Relaxed crystal structures

CrO2 (I41/amd), relaxed in r2SCAN+U:
{"group": "I4_1/amd", "origin": 1, "cell": {"a": 3.693, "c": 9.194}, "sites": [["Cr", "4a", 0, 0, 0], ["O", "8e", 0, 0, 0.2104]]}

Cr3O8 (P-1), relaxed in HSE06:
{"group": "P-1", "cell": {"a": 5.088, "b": 5.247, "c": 7.386, "alpha": 88.74, "beta": 95.01, "gamma": 118.57}, "sites": [["Cr", "1a", 0, 0, 0], ["Cr", "2i", 0.3871, 0.6585, 0.2095], ["O", "2i", 0.2203, 0.7958, 0.0744], ["O", "2i", 0.2435, 0.1587, 0.8069], ["O", "2i", 0.2624, 0.309, 0.1478], ["O", "2i", 0.3249, 0.6744, 0.4079]]}

CrO2 (P42/mnm), relaxed in HSE06:
{"group": "P4_2/mnm", "cell": {"a": 4.367, "c": 2.922}, "sites": [["Cr", "2a", 0, 0, 0], ["O", "4f", 0.2996, 0.2996, 0]]}

CrO3 (Ama2), relaxed in HSE06:
{"group": "Ama2", "cell": {"a": 5.703, "b": 9.692, "c": 5.168}, "sites": [["Cr", "4b", 0.25, 0.0861, 0.5], ["O", "4a", 0, 0, 0.395], ["O", "4b", 0.25, 0.094, 0.798], ["O", "4b", 0.25, 0.2341, 0.389]]}
